Relaxed structures: NbW on amorphous HfSiO4

The learned potential PET-MAD made the oxide and the electrode by melting and quenching. DFT then relaxed the atoms toward forces of 0.1 eV/Å.

A periodic stack of oxide and electrode (Hf19Nb36O76Si19W36), relaxed in r2SCAN:
186
Lattice="10.5 0 0 0 10.5 0 0 0 26.201" pbc="T T T"
O 5.266 3.94 0.022
Si 6.292 6.882 0.082
Si 6.888 3.942 0.218
Si 3.673 4.224 0.18
O 7.218 5.542 0.209
O 3.092 8.488 0.196
Si 2.765 10.099 0.23
O 7.122 8.21 0.341
O 3.126 5.768 0.424
O 6.727 0.5 0.841
Si 10.24 10.4 0.835
O 10.488 6.051 0.856
O 3.908 0.455 0.979
Si 3.528 7.181 1.095
O 1.398 10.379 1.173
O 5.148 6.989 1.303
O 9.541 9.028 1.281
O 7.517 3.292 1.56
O 3.33 3.431 1.55
Si 5.332 0.498 1.747
Hf 7.663 9.216 1.948
O 9.822 0.957 1.997
O 0.342 3.179 2.245
O 5.508 9.505 2.369
Hf 0.26 5.116 2.573
O 3.031 7.508 2.599
Hf 8.878 2.692 2.842
O 5.286 1.513 2.955
Si 3.23 3.665 3.123
Hf 1.139 1.072 3.158
O 7.191 7.659 3.19
O 2.225 4.913 3.375
O 7.849 0.092 3.518
O 9.161 4.518 3.612
O 2.693 2.236 3.747
Hf 4.943 8.076 3.66
O 4.569 3.8 4.03
O 4.611 6.24 4.156
O 0.464 6.465 4.167
O 1.457 10.11 4.272
O 10.336 1.768 4.536
O 7.776 2.477 4.628
Hf 2.547 6.643 4.63
Hf 4.599 1.865 4.849
Si 7.456 7.291 4.769
Si 7.552 0.854 4.886
O 3.452 8.462 4.936
O 7.179 5.725 5.088
O 8.93 7.82 5.154
O 6.209 8.173 5.378
O 6.102 0.677 5.534
Si 10.208 6.917 5.562
Hf 5.24 5.019 5.718
O 8.663 0.438 6.048
O 3.525 0.664 5.976
Hf 8.376 4.124 6.005
Si 10.066 1.355 6.1
O 3.197 5.5 6.106
O 1.025 7.701 6.149
Hf 2.266 9.657 6.204
O 4.74 3.093 6.504
O 9.684 5.673 6.457
O 0.688 0.463 6.847
O 9.68 2.709 6.872
W 5.819 8.536 7.442
Nb 4.913 0.4 7.772
Nb 7.648 10.45 8.028
Nb 6.296 3.664 8.05
W 3.456 5.866 8.116
Nb 3.317 3.067 8.225
Nb 1.247 7.48 8.349
Nb 9.13 5.6 8.734
W 3.57 8.739 8.745
Nb 1.834 1.125 8.784
Nb 6.098 6.528 9.02
W 8.358 8.181 8.987
Nb 9.168 2.878 9.196
Nb 10.441 9.848 9.162
W 1.439 4.938 9.556
W 6.584 1.77 9.923
W 4.37 4.407 10.125
Nb 5.825 9.03 10.445
Nb 4.204 0.866 10.485
W 7.198 4.496 10.652
Nb 3.236 7.027 10.723
W 0.353 6.987 10.863
W 8.178 10.397 10.883
Nb 2.165 2.675 11.016
Nb 2.088 9.622 10.968
W 10.408 1.075 11.243
W 8.127 6.991 11.245
Nb 9.98 4.439 11.645
Nb 5.398 6.42 12.217
W 9.96 9.015 12.215
Nb 8.181 2.528 12.273
Nb 5.259 3.376 12.334
W 2.421 4.976 12.269
W 6.27 0.509 12.541
W 4.349 8.888 12.897
Nb 3.701 0.953 13.21
W 1.693 7.63 13.209
Nb 7.4 5.309 13.432
Nb 0.806 2.442 13.507
W 9.823 6.522 13.506
W 7.536 8.529 13.45
Nb 1.321 10.355 13.683
Nb 8.806 0.513 14.162
W 3.451 3.437 14.459
W 6.447 2.498 14.604
W 0.929 4.825 14.57
W 3.419 6.158 14.59
W 8.983 3.692 14.827
W 5.739 7.604 15.248
W 3.173 8.806 15.234
Nb 10.128 8.898 15.173
Nb 5.783 10.383 15.18
Nb 5.528 4.951 15.733
W 3.054 1.031 15.764
W 8.345 6.545 15.815
Nb 0.535 1.945 16.197
W 1.159 6.938 16.203
W 8.048 1.696 16.549
W 7.587 9.145 16.681
W 2.526 4.066 16.812
W 5.119 2.221 16.922
Nb 10.088 4.932 17.044
W 3.656 6.83 17.214
Nb 1.693 9.531 17.347
Nb 7.197 4.053 17.56
Nb 4.701 9.47 17.599
W 9.506 7.838 17.764
Nb 9.815 0.06 17.879
Nb 6.131 6.923 17.888
W 6.692 0.554 18.256
Nb 2.968 1.397 18.323
Nb 4.333 4.404 18.467
Hf 0.539 2.788 19.048
O 9.886 4.472 19.181
O 10.01 1.124 19.713
O 9.374 7.046 19.763
O 7.41 5.123 19.877
Si 8.969 5.416 20.095
O 2.128 2.171 20.191
O 3.919 4.053 20.56
O 7.638 0.797 20.653
Si 9.18 1.255 21.107
O 6.005 2.787 21.16
Hf 5.8 4.747 21.226
Si 2.857 3.081 21.342
Si 9.904 7.253 21.347
O 0.955 7.525 21.513
O 9.194 2.823 21.558
O 9.506 5.654 21.633
Si 6.48 1.369 21.69
O 5.35 0.258 21.89
O 1.763 4.079 21.999
O 8.963 8.283 22.111
O 9.798 0.337 22.26
O 4.713 6.005 22.437
O 3.38 2.101 22.531
O 7.142 4.715 22.74
O 1.996 9.964 22.651
O 6.527 7.874 22.79
O 7.318 1.716 23.094
Hf 3.846 0.261 23.186
Hf 1.952 7.945 23.153
Hf 8.501 3.57 23.34
O 3.972 8.389 23.346
Si 5.163 7.237 23.358
Si 7.965 8.275 23.407
Hf 0.473 0.276 23.833
O 0.431 2.257 23.89
Hf 1.343 4.016 23.899
O 1.509 6.169 24.129
O 7.831 9.709 24.123
O 9.917 4.715 24.364
O 8.54 7.171 24.431
O 0.527 8.53 24.429
O 5.205 0.545 24.642
Hf 7.051 0.802 24.934
O 5.412 6.836 24.926
O 2.439 0.189 24.985
O 7.538 3.012 25.218
O 2.832 3.674 25.152
Hf 10.277 6.619 25.167
O 9.853 0.398 25.582

A periodic stack of oxide and electrode (Hf19Nb36O76Si19W36), relaxed in r2SCAN:
186
Lattice="10.5 0 0 0 10.5 0 0 0 26.5717" pbc="T T T"
O 8.231 3.626 0.113
Si 1.856 7.62 0.163
O 9.004 8.497 0.292
O 6.322 1.591 0.441
O 5.162 7.431 0.401
O 9.523 0.809 0.519
O 4.153 0.324 0.61
Hf 6.274 3.663 0.654
O 1.725 9.003 0.995
O 6.391 9.595 0.993
O 4.503 4.814 1.108
Hf 2.282 0.558 1.309
O 2.491 6.644 1.326
Si 5.587 0.449 1.366
O 9.233 6.313 1.454
O 0.526 4.174 1.562
Si 5.786 8.227 1.655
Hf 2.475 4.234 1.774
O 2.731 2.315 2.005
Si 9.5 0.951 2.133
Hf 9.29 4.348 2.347
O 7.003 7.54 2.406
O 7.022 4.435 2.456
O 0.576 0.748 2.616
O 8.989 2.387 2.63
Hf 8.818 8.2 2.599
O 4.554 8.56 2.633
O 8.707 10.156 2.662
O 5.55 0.691 2.932
Hf 2.525 8.007 2.918
O 2.732 10.052 3.257
O 0.505 8.083 3.416
O 4.89 3.427 3.578
O 2.242 4.734 3.673
Si 6.058 4.529 3.815
O 5.46 6.017 4.033
O 9.667 5.233 4.113
Hf 1.507 0.711 4.495
Hf 4.786 10.142 4.455
O 3.163 7.268 4.588
O 8.804 8.264 4.594
O 1.074 2.582 4.752
Si 10.368 8.4 4.943
Si 1.921 3.922 5.023
Si 4.691 6.97 5.128
O 3.39 1.033 5.154
O 6.698 3.942 5.201
O 5.367 8.432 5.257
Hf 4.858 2.573 5.44
O 0.502 9.792 5.441
Si 10.154 5.602 5.606
O 5.837 0.791 5.697
O 3.241 3.723 5.933
O 0.208 7.131 5.911
O 0.985 4.777 6.059
O 4.608 6.159 6.521
O 9.045 5.239 6.731
O 5.54 2.949 7.305
Hf 7.364 3.981 7.306
Nb 3.004 5.195 7.771
Nb 6.268 1.05 8.016
W 7.437 9.099 8.015
Nb 8.384 6.748 8.199
W 5.689 6.346 8.28
Nb 1.152 7.278 8.58
Nb 10.296 4.327 8.698
W 5.107 9.012 8.855
Nb 8.783 1.832 9.116
W 4.622 3.86 9.068
Nb 2.381 9.957 9.395
Nb 9.642 9.142 9.554
W 2.128 2.514 9.813
W 3.636 7.041 9.782
W 4.528 0.883 9.951
W 7.66 4.865 9.984
W 6.596 2.54 10.495
W 9.817 6.55 10.532
W 7.392 10.307 10.54
Nb 1.83 5.112 10.586
W 6.945 7.712 10.65
Nb 0.166 0.871 10.978
W 5.384 5.493 11.235
W 9.743 3.834 11.306
Nb 1.532 8.207 11.445
W 4.685 8.856 11.478
Nb 3.953 3.16 11.737
W 2.798 0.534 11.86
W 3.253 6.109 12.542
W 8.08 6.174 12.517
Nb 9.458 8.733 12.469
W 5.538 0.933 12.661
Nb 8.582 1.385 12.728
W 6.885 3.794 12.765
Nb 1.394 3.274 13.06
W 0.446 6.118 13.084
W 7.029 9.255 13.401
Nb 0.897 0.037 13.688
Nb 3.403 8.966 13.804
Nb 5.656 6.836 13.938
W 9.363 3.953 13.992
Nb 4.567 4.072 14.227
W 3.452 1.559 14.305
W 6.836 1.926 14.767
Nb 8.909 7.015 14.857
W 2.656 5.977 14.984
W 0.329 1.944 15.32
W 7.274 4.86 15.29
Nb 1.076 8.181 15.349
Nb 8.802 10.092 15.331
W 5.408 10.143 15.359
W 0.259 5.065 15.98
W 2.542 3.439 16.134
Nb 2.603 0.154 16.357
Nb 3.942 8.035 16.383
Nb 6.901 8.014 16.496
W 4.729 2.138 16.748
W 5.019 5.334 16.655
Nb 8.855 3.033 16.76
W 7.17 0.686 17.278
W 10.04 7.695 17.353
Nb 10.274 0.206 17.476
Nb 7.922 5.714 17.743
Nb 2.362 6.104 17.688
Nb 0.968 2.757 18.173
Nb 6.268 3.521 18.201
W 2.076 8.83 18.161
Nb 4.982 9.991 18.193
Nb 10.376 5.198 18.598
Nb 5.277 7.026 18.615
Nb 8.125 9.164 18.592
Si 3.879 2.007 19.055
Nb 8.597 1.916 19.156
O 2.331 2.255 19.786
O 4.337 0.559 19.915
O 4.871 3.163 19.879
Si 2.857 7.077 20.107
O 3.07 8.768 20.254
O 4.422 6.545 20.873
O 7.398 2.502 21.046
O 1.684 6.819 21.235
Hf 1.691 2.283 21.746
Hf 5.489 2.903 21.735
Hf 3.812 10.128 21.683
O 1.543 4.255 21.814
O 3.866 1.806 22.039
O 10.24 2.028 21.985
O 6.692 5.553 22.158
Si 5.151 6.003 22.219
Si 1.193 5.737 22.296
O 5.623 9.575 22.348
O 1.892 0.267 22.398
O 8.174 10.398 22.528
Hf 8.408 1.848 22.638
O 4.5 4.501 22.676
O 10.139 5.968 22.656
O 2.849 8.542 23.092
Si 7.045 9.389 23.117
O 7.66 7.905 23.204
O 6.263 1.875 23.349
Hf 8.322 6.019 23.378
O 4.765 6.979 23.458
O 2.214 5.967 23.622
O 2.072 2.714 23.946
O 8.358 3.897 23.879
Si 3.243 7.23 24.039
Hf 1.957 10.016 24.21
O 3.85 0.261 24.353
Hf 3.529 4.079 24.464
O 0.015 9.77 24.684
O 6.9 9.951 24.724
O 8.52 1.614 24.816
Hf 5.483 1.051 24.955
Si 8.85 3.164 25.257
O 8.706 6.29 25.297
O 4.897 3.012 25.398
O 10.444 3.253 25.38
O 3.771 5.899 25.396
O 2.69 8.099 25.392
Si 1.397 2.642 25.452
Hf 8.899 10.18 25.632
O 1.635 1.119 25.979
O 6.275 5.239 26.006
O 2.348 3.743 26.173
O 0.531 6.941 26.169
Si 4.929 5.928 26.537
Si 9.447 6.944 26.531

A periodic stack of oxide and electrode (Hf19Nb36O76Si19W36), relaxed in r2SCAN:
186
Lattice="10.5 0 0 0 10.5 0 0 0 27.1885" pbc="T T T"
O 9.458 3.583 0.016
O 3.875 9.806 0.065
O 1.859 2.868 0.276
Si 8.895 8.89 0.284
O 8.614 10.49 0.555
Hf 7.686 4.171 0.663
O 5.658 7.643 0.677
O 4.268 1.71 0.942
O 1.206 0.156 1.011
Hf 0.334 4.347 1.109
O 2.732 7.862 1.337
O 7.244 2.186 1.607
O 8.686 8.03 1.617
Si 7.72 0.609 1.749
Hf 2.202 1.62 1.819
O 5.824 4.498 1.872
Hf 4.846 8.989 1.858
O 8.975 5.056 1.975
O 6.339 10.309 2.033
O 0.753 6.281 2.367
Hf 5.31 2.618 2.53
O 0.53 2.775 2.498
O 3.366 10.274 2.63
Si 2.121 7.136 2.665
O 3.332 3.105 2.905
O 8.73 0.496 3.093
Hf 9.196 6.733 3.089
O 3.308 6.262 3.34
Hf 5.329 5.792 3.528
O 5.271 8.027 3.57
O 1.676 8.444 3.634
O 7.245 6.482 3.708
O 1.587 0.814 3.946
Si 2.438 9.885 3.904
O 4.865 1.533 4.154
Hf 10.313 2.112 4.294
O 6.026 3.896 4.279
O 8.562 2.968 4.383
O 8.84 8.532 4.356
Si 8.589 10.13 4.498
O 9.679 5.848 4.846
Hf 3.097 2.719 4.91
O 7.032 10.049 4.951
Si 7.249 3.36 5.241
Hf 6.842 7.928 5.182
O 3.349 9.643 5.209
O 1.106 3.174 5.355
O 9.574 0.491 5.483
O 5.295 6.386 5.557
O 3.457 4.437 5.691
Hf 5.254 0.396 5.838
Hf 3.702 7.698 5.971
O 6.675 2.079 6.067
O 7.734 4.531 6.252
Si 8.927 5.67 6.256
O 3.608 1.52 6.391
O 5.408 8.865 6.41
O 2.004 6.861 6.527
O 8.029 7.016 6.625
Hf 1.637 4.895 6.691
O 10.118 5.316 7.306
Nb 4.915 4.999 7.54
W 9.676 0.639 7.826
Nb 6.6 1.665 8.134
W 3.82 1.774 8.347
Nb 5.219 8.935 8.561
Nb 2.746 7.117 8.725
Nb 0.14 8.839 8.673
Nb 7.504 7.299 8.766
W 1.052 2.035 8.974
W 2.896 4.103 9.043
Nb 0.168 5.812 9.374
W 8.047 9.963 9.382
Nb 2.737 10.074 9.525
W 8.554 2.026 9.797
W 5.051 6.189 9.789
Nb 8.156 4.938 9.86
Nb 5.632 3.401 10.029
Nb 5.388 0.326 10.495
W 0.328 0.232 10.747
W 9.248 8.03 10.854
W 1.468 8.079 11.033
Nb 0.07 3.298 11.094
W 2.318 5.424 11.117
Nb 2.881 2.209 11.191
W 6.576 8.452 11.244
W 4.06 8.047 11.362
W 6.882 5.958 11.9
W 7.557 3.26 11.977
W 8.439 0.464 12.115
W 4.415 4.619 12.395
W 5.45 1.816 12.52
Nb 10.02 6.001 12.497
Nb 2.972 10.344 12.582
W 0.286 9.252 13.007
W 0.842 1.48 13.323
W 1.667 3.958 13.369
W 8.244 8.252 13.385
Nb 5.816 9.737 13.45
Nb 2.143 6.622 13.469
Nb 9.245 3.195 13.901
Nb 5.526 7.011 14.084
W 3.68 2.311 14.261
Nb 6.199 4.163 14.377
Nb 7.004 1.536 14.712
W 8.222 5.954 14.702
Nb 3.176 8.598 14.763
W 9.12 10.468 14.758
Nb 3.658 5.205 15.299
Nb 10.451 7.893 15.293
W 0.19 4.936 15.366
Nb 1.626 0.178 15.5
Nb 7.371 8.483 16.026
W 4.965 10.173 15.969
W 10.037 1.967 16.15
W 2.069 3.062 16.177
Nb 4.959 2.695 16.605
W 8.038 3.747 16.602
W 1.756 6.537 16.741
W 6.201 5.695 16.768
W 4.418 7.703 17.044
W 7.287 0.89 17.319
Nb 9.112 6.298 17.286
Nb 9.782 9.858 17.442
W 2.114 8.985 17.493
Nb 0.4 4.008 18.085
Nb 3.66 5.192 18.139
Nb 1.121 1.112 18.325
Nb 4.472 0.308 18.412
Nb 6.427 9.011 18.37
W 3.217 2.608 18.67
Nb 6.307 3.259 18.684
Nb 9.034 2.183 18.84
O 3.232 4.295 20.215
O 0.522 4.874 20.169
O 7.281 9.232 20.471
O 8.601 6.321 20.616
O 8.781 3.6 20.764
Si 9.549 5.054 20.912
O 6.184 3.235 21.09
Si 1.938 4.758 21.062
Hf 4.407 2.184 21.176
O 5.381 0.462 21.381
O 7.93 1.295 21.434
Si 6.929 10.49 21.484
Si 7.639 2.879 21.715
O 2.185 6.201 21.719
Hf 7.748 7.724 21.812
O 1.664 3.628 22.184
O 10.02 5.16 22.442
O 6.114 7.005 22.588
O 2.582 1.327 22.867
O 2.487 8.503 22.931
O 7.355 9.659 22.859
O 4.044 3.291 23.228
O 7.948 3.422 23.205
Si 2.351 6.926 23.156
O 9.141 7.523 23.188
Si 2.441 2.879 23.372
Si 9.945 6.204 23.667
O 3.758 6.35 23.819
O 6.208 1.466 23.948
Si 5.375 6.427 23.908
Hf 3.033 10.128 23.895
O 6.106 4.934 24.104
O 1.003 6.537 24.054
O 4.849 9.521 24.31
Si 7.664 4.373 24.496
O 8.899 5.403 24.688
Hf 6.543 10.23 24.716
O 1.805 3.286 24.794
Hf 5.182 2.94 24.899
O 5.831 7.223 25.234
O 1.894 9.782 25.355
O 3.872 1.374 25.471
O 7.116 3.49 25.765
O 3.946 4.017 26.09
Si 2.34 3.886 26.25
O 7.679 8.54 26.348
O 6.085 0.61 26.503
Si 6.624 7.265 26.65
Si 4.51 0.724 26.83
O 1.482 5.149 26.806
O 7.382 5.9 26.947
O 10.339 8.569 26.869
Hf 1.719 9.136 27.177
